Relaxed surfaces of Ba2PdGe3 (Fmmm)

Miller indices refer to the conventional cell with roughly a = 8.8 Å, b = 9.9 Å, c = 15.3 Å. A slab's termination, or an adsorbate's site, needn't be the most stable one. Unless it was free, the lattice is the bulk crystal's, which may come from another functional.

A (010) slab with Ba4 beyond the crystal's formula (12 Ba, 12 Ge and 4 Pd atoms), relaxed in r2SCAN:
28
Lattice="8.7463 0 0 -4.3756 7.5731 0 0 0 25.7367" pbc="T T F"
Ba 0 0 8.139
Ba 4.373 0 8.228
Ba -2.188 3.787 8.228
Ba 2.185 3.787 8.221
Ge 2.162 1.245 10.388
Ge 6.582 1.249 10.437
Ge -0.004 2.495 10.388
Pd 4.373 2.524 10.374
Pd -0.002 5.049 10.374
Ge 4.374 5.078 10.388
Ge -2.212 6.324 10.437
Ge 2.208 6.328 10.388
Ba 2.185 3.787 12.821
Ba 0 0 12.916
Ba 4.373 0 12.868
Ba -2.188 3.787 12.868
Ge 2.189 1.291 15.349
Ge 0.023 2.541 15.349
Ge 4.349 2.538 15.3
Ge 0.021 5.035 15.3
Ge 4.348 5.032 15.349
Ge 2.182 6.282 15.349
Pd 6.559 1.262 15.363
Pd -2.188 6.311 15.363
Ba 0 0 17.515
Ba 4.373 0 17.508
Ba -2.188 3.787 17.508
Ba 2.185 3.787 17.598

A (010) slab with Ba6 beyond the crystal's formula (22 Ba, 24 Ge and 8 Pd atoms), relaxed in r2SCAN:
54
Lattice="8.7463 0 0 0.0049 15.1462 0 0 0 25.7367" pbc="T T F"
Ba 4.374 7.588 8.112
Ba 6.521 3.693 8.249
Ba 8.746 7.58 8.19
Ba 8.749 15.129 8.24
Ba 2.243 3.68 8.265
Ba 2.225 11.449 8.263
Ba 6.507 11.468 8.28
Pd 8.747 5.022 10.327
Ge 4.374 5.084 10.349
Ge 6.518 1.216 10.378
Pd 4.375 2.549 10.398
Ge 8.743 2.469 10.386
Ge 2.194 6.318 10.385
Ge 6.555 6.324 10.365
Ge 2.192 8.823 10.384
Ge 6.555 8.828 10.415
Ge 4.374 10.064 10.364
Pd 8.747 10.123 10.356
Pd 4.376 12.595 10.423
Ge 0.009 12.669 10.415
Ge 2.232 13.924 10.393
Ge 2.21 1.234 10.467
Ge 6.542 13.906 10.494
Ba 6.56 3.782 12.82
Ba 2.193 11.364 12.848
Ba 0.001 0.004 12.917
Ba 4.374 0.002 12.872
Ba 2.187 3.785 12.865
Ba 4.373 7.569 12.889
Ba 8.747 7.573 12.865
Ba 6.565 11.36 12.872
Ge 0.024 5.027 15.243
Pd 2.186 1.238 15.338
Ge 4.351 2.552 15.27
Ge 4.334 5.008 15.344
Pd 2.19 6.338 15.313
Ge 6.557 6.264 15.321
Ge 0.01 10.105 15.322
Ge 6.564 1.317 15.35
Ge 0.043 2.571 15.359
Pd 6.565 8.81 15.381
Ge 2.192 8.868 15.373
Ge 4.374 10.11 15.353
Ge 0.011 12.609 15.372
Ge 4.372 12.615 15.352
Ge 2.192 13.848 15.387
Pd 6.566 13.911 15.41
Ba 0.04 0.093 17.488
Ba 4.318 0.107 17.472
Ba 6.563 3.804 17.497
Ba 0.059 7.464 17.457
Ba 4.341 7.484 17.474
Ba 6.566 11.352 17.547
Ba 2.191 11.345 17.625

A (010) slab with Ba12Ge6 beyond the crystal's formula (24 Ba, 24 Ge and 6 Pd atoms), relaxed in r2SCAN:
54
Lattice="8.7463 0 0 0.0049 15.1462 0 0 0 25.7367" pbc="T T F"
Ba 2.19 3.784 8.23
Ba 6.552 3.779 8.215
Ba 4.37 7.571 8.162
Ba 8.744 7.593 8.244
Ba 8.75 15.141 8.156
Ba 2.227 11.384 8.314
Ba 6.513 11.383 8.337
Ba 4.374 15.095 8.316
Ge 6.602 1.264 10.406
Ge 0 2.524 10.368
Pd 4.369 2.521 10.369
Ge 4.37 5.07 10.393
Pd 8.746 5.057 10.387
Ge 6.543 6.309 10.383
Ge 2.209 8.79 10.387
Ge 4.375 10.019 10.431
Pd 8.746 10.097 10.389
Ge 8.747 12.676 10.393
Ge 2.153 13.923 10.418
Ge 2.141 1.267 10.452
Ge 2.199 6.305 10.475
Ge 6.537 8.79 10.471
Ge 6.6 13.922 10.455
Ba 6.56 3.783 12.818
Ba 2.202 11.372 12.81
Ba 0.001 0.004 12.918
Ba 4.371 0.006 12.862
Ba 2.19 3.78 12.875
Ba 0.003 7.574 12.876
Ba 4.364 7.561 12.927
Ba 6.563 11.359 12.861
Ge 4.42 2.519 15.285
Ge 8.706 2.522 15.331
Ge 4.413 5.01 15.319
Ge 8.713 5.011 15.282
Ge 6.565 6.257 15.344
Pd 6.566 8.836 15.348
Ge 2.191 8.913 15.305
Ge 0.029 10.143 15.266
Ge 4.357 10.143 15.35
Ge 4.367 12.628 15.261
Ge 2.196 13.863 15.344
Pd 6.566 13.875 15.35
Pd 2.192 1.266 15.368
Ge 6.56 1.263 15.369
Ge 0.023 12.624 15.354
Ba 2.192 3.838 17.42
Ba 4.339 7.549 17.422
Ba 0.053 7.55 17.4
Ba 0.009 0.008 17.522
Ba 4.371 0.003 17.507
Ba 6.568 11.34 17.493
Ba 6.563 3.792 17.581
Ba 2.196 11.362 17.575

A (010) slab with Ba2 beyond the crystal's formula (10 Ba, 12 Ge and 4 Pd atoms), relaxed in r2SCAN:
26
Lattice="8.7463 0 0 -4.3756 7.5731 0 0 0 25.7367" pbc="T T F"
Ba 0 0 8.195
Ba 4.373 0 8.3
Ba 2.185 3.787 8.293
Ge 2.127 1.23 10.369
Ge 6.561 1.323 10.409
Pd 4.326 2.498 10.388
Ge -0.058 2.556 10.4
Ge 4.428 5.017 10.4
Pd 0.045 5.076 10.388
Ge -2.19 6.25 10.409
Ge 2.243 6.343 10.369
Ba 2.185 3.787 12.84
Ba 0 0 12.897
Ba 4.373 0 12.858
Ba -2.188 3.787 12.879
Ge 2.243 1.231 15.337
Pd 6.606 1.289 15.349
Ge 4.371 2.464 15.327
Ge 0 5.11 15.327
Pd -2.235 6.284 15.349
Ge 2.128 6.342 15.337
Ge 0.058 2.557 15.368
Ge 4.313 5.016 15.368
Ba 0 0 17.444
Ba -2.188 3.787 17.437
Ba 2.185 3.787 17.542

A (010) slab with Ba2 beyond the crystal's formula (18 Ba, 24 Ge and 8 Pd atoms), relaxed in r2SCAN:
50
Lattice="8.7439 0 0 0 15.1505 0 0 0 25.7367" pbc="T T F"
Ba 0 0.138 8.201
Ba 2.179 11.352 8.192
Ba 6.565 11.352 8.192
Ba 4.372 0.396 8.284
Ba 0 7.1 8.367
Pd 0 9.982 10.165
Ge 4.372 10.001 10.243
Pd 4.372 12.599 10.255
Ge 2.196 13.934 10.278
Ge 6.548 13.934 10.278
Ge 4.372 4.992 10.401
Ge 2.216 8.756 10.357
Ge 6.528 8.756 10.357
Ge 0 12.609 10.387
Ge 2.143 1.34 10.467
Ge 6.601 1.34 10.467
Ge 0 2.592 10.473
Pd 4.372 2.53 10.57
Pd 0 5.067 10.564
Ge 2.267 6.233 10.55
Ge 6.476 6.233 10.55
Ba 0 7.535 12.809
Ba 2.188 11.382 12.776
Ba 6.556 11.382 12.776
Ba 4.372 0.042 12.86
Ba 4.372 7.615 12.928
Ba 0 15.109 12.876
Ba 2.184 3.769 12.961
Ba 6.56 3.769 12.961
Ge 2.105 8.918 15.186
Ge 6.639 8.918 15.186
Pd 4.372 10.083 15.173
Pd 0 12.62 15.167
Ge 0 10.159 15.336
Ge 4.372 12.558 15.263
Ge 2.229 13.81 15.27
Ge 6.515 13.81 15.27
Ge 4.372 2.542 15.35
Ge 2.156 6.395 15.38
Ge 6.588 6.395 15.38
Ge 2.176 1.216 15.458
Ge 6.568 1.216 15.458
Pd 0 2.552 15.482
Ge 0 5.149 15.494
Pd 4.372 5.169 15.571
Ba 4.372 8.05 17.37
Ba 2.193 3.798 17.544
Ba 6.551 3.798 17.544
Ba 0 14.754 17.453
Ba 4.372 15.013 17.536

A (010) slab with Ba8Ge6 beyond the crystal's formula (20 Ba, 24 Ge and 6 Pd atoms), relaxed in r2SCAN:
50
Lattice="8.7439 0 0 0 15.1505 0 0 0 25.7367" pbc="T T F"
Ba 4.372 7.44 8.194
Ba 2.234 11.409 8.218
Ba 6.51 11.409 8.218
Ba 0 0.139 8.265
Ba 0 7.226 8.257
Ba 4.372 2.512 8.792
Ge 2.173 8.786 10.278
Ge 6.571 8.786 10.278
Pd 0 10.082 10.265
Ge 0 12.64 10.288
Pd 4.372 12.629 10.312
Ge 2.212 6.258 10.431
Ge 6.532 6.258 10.431
Ge 4.372 10.073 10.398
Ge 2.219 13.934 10.394
Ge 6.525 13.934 10.394
Ge 0 2.553 10.466
Pd 0 5.041 10.516
Ge 2.09 1.244 10.587
Ge 6.653 1.244 10.587
Ge 4.372 5.116 10.636
Ba 4.372 0.07 12.801
Ba 0 7.513 12.845
Ba 2.202 11.342 12.802
Ba 6.542 11.342 12.802
Ba 2.17 3.808 12.935
Ba 6.574 3.808 12.935
Ba 4.372 7.638 12.891
Ba 0 15.081 12.936
Ge 0 10.035 15.1
Ge 2.282 13.907 15.149
Ge 6.462 13.907 15.149
Pd 4.372 10.11 15.22
Ge 2.153 1.216 15.343
Ge 6.591 1.216 15.343
Ge 0 5.078 15.339
Ge 2.16 8.892 15.306
Ge 6.584 8.892 15.306
Ge 4.372 12.598 15.271
Pd 0 2.522 15.425
Ge 4.372 2.51 15.449
Pd 4.372 5.068 15.472
Ge 2.199 6.364 15.459
Ge 6.545 6.364 15.459
Ba 0 12.638 16.944
Ba 2.138 3.742 17.518
Ba 6.606 3.742 17.518
Ba 0 7.711 17.543
Ba 4.372 7.925 17.48
Ba 4.372 15.012 17.472

A (010) slab with Ba12Ge12 beyond the crystal's formula (28 Ba, 36 Ge and 8 Pd atoms), relaxed in r2SCAN:
72
Lattice="8.7463 0 0 0.0049 15.1462 0 0 0 30.6625" pbc="T T F"
Ba 2.188 3.787 8.205
Ba 6.561 3.787 8.202
Ba 4.379 7.712 8.266
Ba 8.748 15.008 8.266
Ba 8.748 8.46 8.652
Ba 4.379 14.26 8.652
Ge 2.18 1.243 10.327
Ge 6.573 1.244 10.337
Pd 4.376 2.457 10.256
Ge 0.001 2.563 10.349
Ge 4.375 5.01 10.349
Pd 8.746 5.117 10.256
Ge 2.196 6.33 10.327
Ge 6.549 6.329 10.337
Ge 4.381 10.111 10.504
Ge 8.746 12.608 10.504
Ge 2.332 8.796 10.653
Ge 6.427 8.789 10.672
Ge 2.048 13.923 10.653
Ge 6.7 13.93 10.672
Ba 2.188 3.787 12.829
Ba 6.561 3.787 12.801
Ba 2.19 11.36 12.788
Ba 6.563 11.36 12.832
Ba 4.368 0.022 12.9
Ba 0.008 7.551 12.9
Ba 0.009 0.086 12.952
Ba 4.366 7.487 12.952
Pd 2.192 1.264 15.332
Ge 6.561 1.278 15.34
Ge 0.001 2.541 15.342
Ge 4.37 2.53 15.338
Ge 0.006 5.043 15.338
Ge 4.374 5.032 15.342
Pd 2.183 6.309 15.332
Ge 6.561 6.295 15.34
Pd 6.568 8.837 15.33
Ge 2.19 8.851 15.322
Ge 4.377 10.114 15.32
Ge 8.746 10.103 15.324
Ge 0.003 12.605 15.32
Ge 4.381 12.616 15.324
Ge 2.191 13.868 15.322
Pd 6.559 13.882 15.33
Ba 4.385 7.66 17.711
Ba 8.742 15.06 17.711
Ba 2.188 3.787 17.83
Ba 8.744 7.595 17.763
Ba 6.563 11.36 17.834
Ba 4.383 15.125 17.763
Ba 6.561 3.787 17.875
Ba 2.19 11.36 17.862
Ge 2.051 1.216 19.99
Ge 6.703 1.223 20.009
Ge 6.419 6.35 20.009
Ge 2.325 6.357 19.99
Ge 0.006 2.538 20.159
Ge 4.37 5.035 20.159
Ge 2.202 8.818 20.326
Ge 6.555 8.816 20.335
Ge 4.377 10.136 20.314
Ge 0.004 12.584 20.314
Ge 2.178 13.902 20.326
Ge 6.572 13.903 20.335
Pd 0.006 10.03 20.406
Pd 4.375 12.69 20.406
Ba 4.372 0.887 22.011
Ba 0.003 6.687 22.011
Ba 0.004 0.139 22.397
Ba 4.372 7.434 22.397
Ba 2.19 11.36 22.461
Ba 6.563 11.36 22.457

A (010) slab with Ba14Ge12 beyond the crystal's formula (22 Ba, 24 Ge and 4 Pd atoms), relaxed in r2SCAN:
50
Lattice="8.7463 0 0 0.0049 15.1462 0 0 0 25.7367" pbc="T T F"
Ba 2.187 11.302 8.18
Ba 0.019 15.113 8.153
Ba 4.387 7.519 8.281
Ba 6.578 11.285 8.27
Ba 4.433 0.127 8.391
Ba 8.691 7.184 8.547
Ba 2.364 3.737 8.593
Ge 0 2.426 10.318
Ge 2.187 8.839 10.337
Pd 4.411 12.633 10.344
Ge 2.182 13.82 10.316
Ge 6.646 1.195 10.413
Pd 8.715 10.025 10.36
Ge 4.352 10.108 10.367
Ge 0.017 12.562 10.352
Ge 2.137 1.144 10.467
Ge 6.638 13.847 10.468
Ge 4.41 5.147 10.565
Ge 2.262 6.369 10.613
Ge 6.48 6.375 10.628
Ge 6.489 8.842 10.584
Ba 6.614 3.727 12.678
Ba 2.174 3.749 12.83
Ba 2.166 11.385 12.836
Ba 4.395 15.133 12.84
Ba 0.016 7.61 12.907
Ba 6.546 11.373 12.897
Ba 0.029 15.121 12.901
Ba 4.322 7.633 13.059
Ge 4.457 4.984 15.109
Ge 8.674 4.99 15.123
Ge 4.448 2.517 15.153
Ge 6.526 6.213 15.172
Ge 0.054 10.216 15.27
Ge 4.291 10.165 15.324
Ge 4.304 12.659 15.269
Pd 2.222 1.334 15.377
Ge 6.585 1.252 15.37
Ge 0.003 2.521 15.4
Ge 2.19 8.934 15.418
Ge 0.013 12.686 15.421
Ge 2.178 13.944 15.384
Pd 6.53 13.873 15.393
Ba 8.573 7.623 17.143
Ba 2.246 4.176 17.19
Ba 6.504 11.233 17.346
Ba 4.359 0.075 17.466
Ba 6.55 3.841 17.455
Ba 0.003 0.058 17.556
Ba 2.176 11.393 17.584

A (010) slab with Ba16Ge12 beyond the crystal's formula (24 Ba, 24 Ge and 4 Pd atoms), relaxed in r2SCAN:
52
Lattice="8.7463 0 0 0.0049 15.1462 0 0 0 25.7367" pbc="T T F"
Ba 0.007 15.135 8.146
Ba 4.368 7.572 8.206
Ba 2.19 11.341 8.211
Ba 6.562 11.332 8.232
Ba 4.376 0.065 8.298
Ba 2.195 3.795 8.43
Ba 6.55 3.792 8.413
Ba 8.746 7.485 8.37
Ge 2.148 1.182 10.446
Ge 6.604 1.176 10.405
Ge 0.004 2.402 10.41
Ge 2.225 8.86 10.428
Ge 4.377 10.105 10.393
Pd 8.745 10.076 10.392
Pd 4.38 12.632 10.373
Ge 8.749 12.605 10.376
Ge 6.602 13.849 10.433
Ge 2.154 13.854 10.375
Ge 4.369 5.164 10.466
Ge 2.226 6.384 10.538
Ge 6.514 6.387 10.458
Ge 6.523 8.861 10.532
Ba 2.186 3.765 12.838
Ba 6.567 3.764 12.776
Ba 2.189 11.381 12.829
Ba 4.377 15.13 12.844
Ba 0.005 7.594 12.898
Ba 6.564 11.376 12.893
Ba 0.006 15.125 12.908
Ba 4.37 7.596 12.96
Ge 4.413 2.499 15.205
Ge 8.711 4.975 15.199
Pd 2.192 1.283 15.345
Ge 6.56 1.255 15.343
Ge 8.711 2.5 15.308
Ge 4.423 4.973 15.279
Ge 6.568 6.195 15.271
Ge 2.187 8.957 15.327
Ge 0.042 10.178 15.291
Ge 4.332 10.184 15.332
Ge 4.339 12.657 15.304
Ge 0.041 12.652 15.362
Ge 2.193 13.901 15.36
Pd 6.561 13.874 15.363
Ba 4.386 7.567 17.323
Ba 8.741 7.564 17.306
Ba 2.191 3.875 17.367
Ba 6.561 11.294 17.439
Ba 0 0.019 17.526
Ba 4.374 0.028 17.505
Ba 6.568 3.788 17.531
Ba 2.189 11.371 17.591

A (010) slab with Ba18Ge16 beyond the crystal's formula (30 Ba, 34 Ge and 6 Pd atoms), relaxed in r2SCAN:
70
Lattice="8.7439 0 0 0 15.1505 0 0 0 30.6625" pbc="T T F"
Ba 0.001 14.998 7.938
Ba 4.373 7.477 8.175
Ba 0 7.96 8.209
Ba 6.396 11.649 8.465
Ba 2.349 11.65 8.466
Ba -0.001 4.137 9.1
Ba 4.373 1.594 9.201
Pd 0.001 10.231 10.347
Ge 2.113 14.276 10.345
Ge 6.631 14.276 10.344
Ge 1.305 1.514 10.392
Ge 7.439 1.514 10.39
Ge 4.372 4.999 10.397
Ge 2.195 6.292 10.364
Ge 6.55 6.293 10.365
Ge 2.209 8.823 10.434
Ge 6.536 8.824 10.435
Ge 4.373 10.038 10.423
Ge 0 12.788 10.5
Ba 4.372 7.547 12.873
Ba 0 7.569 12.855
Ba 2.166 11.39 12.897
Ba 6.578 11.39 12.897
Ba 2.217 3.817 12.978
Ba 6.527 3.816 12.978
Ba 0 15.073 13.031
Ba 4.372 15.103 12.957
Ge 2.194 1.259 15.312
Ge 6.55 1.259 15.312
Ge 4.372 2.525 15.323
Pd 0 2.551 15.305
Ge 0 5.075 15.325
Ge 2.193 8.82 15.294
Ge 6.551 8.82 15.293
Ge 0 10.076 15.338
Pd 4.372 10.092 15.308
Ge 4.372 12.626 15.339
Pd 4.372 5.059 15.354
Ge 2.193 6.33 15.369
Ge 6.551 6.33 15.369
Pd 0 12.599 15.357
Ge 2.194 13.891 15.35
Ge 6.55 13.891 15.35
Ba 0 0.077 17.631
Ba 4.372 0.048 17.705
Ba 2.217 11.334 17.684
Ba 6.526 11.334 17.684
Ba 2.166 3.761 17.766
Ba 6.578 3.761 17.766
Ba 0 7.582 17.807
Ba 4.372 7.604 17.789
Ge 0 2.362 20.163
Ge 4.371 5.113 20.24
Ge 2.208 6.327 20.227
Ge 6.535 6.327 20.228
Ge 2.112 0.874 20.318
Ge 6.631 0.874 20.317
Pd -0.001 4.919 20.315
Ge 2.194 8.858 20.297
Ge 6.549 8.858 20.298
Ge 4.371 10.151 20.265
Ge 1.305 13.637 20.272
Ge 7.439 13.637 20.271
Ba 4.371 13.556 21.462
Ba 0.001 11.013 21.563
Ba 2.348 3.501 22.197
Ba 6.394 3.5 22.197
Ba 0 7.191 22.453
Ba 4.371 7.674 22.487
Ba 8.743 0.152 22.724

A (010) slab (12 Ba, 18 Ge and 6 Pd atoms), relaxed in r2SCAN:
36
Lattice="8.7463 0 0 -4.3756 7.5731 0 0 0 30.5774" pbc="T T F"
Ba 0 0 8.33
Ba 4.373 0 8.319
Pd 6.555 1.187 10.329
Ge 4.416 2.568 10.333
Ge -0.045 5.005 10.333
Pd -2.184 6.386 10.329
Ge 2.192 1.375 10.367
Ge -0.04 2.563 10.372
Ge 4.41 5.01 10.372
Ge 2.179 6.199 10.367
Ba 0 0 12.818
Ba -2.188 3.787 12.829
Ba 4.373 0 12.851
Ba 2.185 3.787 12.904
Ge 2.182 1.255 15.289
Ge 6.558 1.263 15.289
Ge -0.008 2.518 15.289
Pd 4.38 2.52 15.289
Pd -0.01 5.053 15.289
Ge 4.379 5.055 15.289
Ge -2.187 6.31 15.289
Ge 2.189 6.318 15.289
Ba 4.373 0 17.726
Ba -2.188 3.787 17.748
Ba 2.185 3.787 17.673
Ba 0 0 17.759
Pd 6.555 1.187 20.248
Ge 2.192 1.375 20.21
Ge -0.04 2.563 20.205
Ge 4.416 2.568 20.244
Ge -0.045 5.005 20.244
Ge 4.41 5.01 20.205
Ge 2.179 6.199 20.21
Pd -2.184 6.386 20.248
Ba 0 0 22.248
Ba 4.373 0 22.258
